Relaxed surfaces of ReTe3 (Im-3)

Miller indices refer to the conventional cell with roughly a = 9.5 Å. A slab's termination, or an adsorbate's site, needn't be the most stable one. Unless it was free, the lattice is the bulk crystal's, which may come from another functional.

A (100) slab with OH added as an adsorbate (HORe8Te24), relaxed in r2SCAN with the first 16 atoms held:
34
Lattice="9.5405 0 0 0 9.5405 0 0 0 22.5926" pbc="T T F"
Te 3.164 1.444 6.072
Te 6.376 1.444 6.072
Te 3.164 8.096 6.072
Te 6.376 8.096 6.072
Te 0 3.237 7.33
Te 0 6.303 7.33
Te 3.288 4.77 7.459
Te 6.253 4.77 7.459
Re 2.385 2.385 8.395
Re 7.155 2.385 8.395
Re 2.385 7.155 8.395
Re 7.155 7.155 8.395
Te 1.468 0 9.119
Te 8.073 0 9.119
Te 4.77 1.661 9.312
Te 4.77 7.88 9.312
Te 1.587 3.272 10.74
Te 7.931 6.223 10.726
Te 1.62 6.273 10.738
Te 7.872 3.223 10.795
Te 4.733 1.607 12.436
Te 4.76 7.933 12.451
Te 8.082 9.508 12.472
Te 1.486 0.011 12.595
Re 2.317 2.469 12.996
Re 2.319 7.095 12.996
Re 7.205 7.073 12.968
Re 7.166 2.395 13.187
Te 3.272 4.787 13.847
Te 6.245 4.822 13.836
Te 9.53 6.377 14.112
Te 0.04 3.206 14.196
O 6.754 1.656 14.973
H 7.361 1.946 15.664

A (100) slab with OH added as an adsorbate (HORe8Te24), relaxed in r2SCAN with the first 16 atoms held:
34
Lattice="9.5405 0 0 0 9.5405 0 0 0 22.5926" pbc="T T F"
Te 0 3.18 5.936
Te 0 6.36 5.936
Te 3.273 4.77 6.191
Te 6.267 4.77 6.191
Re 2.336 2.46 7.053
Re 7.205 2.46 7.053
Re 2.336 7.081 7.053
Re 7.205 7.081 7.053
Te 1.483 0 7.437
Te 8.058 0 7.437
Te 4.77 1.615 7.59
Te 4.77 7.926 7.59
Te 1.661 3.302 9.312
Te 7.88 3.302 9.312
Te 1.661 6.238 9.312
Te 7.88 6.238 9.312
Te 4.777 1.587 10.732
Te 4.777 7.948 10.727
Te 8.074 0.004 10.942
Te 1.478 9.539 10.902
Re 7.127 2.343 11.66
Re 2.429 2.362 11.695
Re 2.428 7.171 11.692
Re 7.126 7.205 11.657
Te 3.285 4.764 12.361
Te 6.247 4.775 12.621
Te 9.537 6.327 12.749
Te 9.536 3.217 12.753
Te 3.196 1.489 14.019
Te 6.359 1.465 13.998
Te 3.211 8.114 13.999
Te 6.363 8.098 13.991
O 3.09 4.574 14.338
H 3.356 5.392 14.782
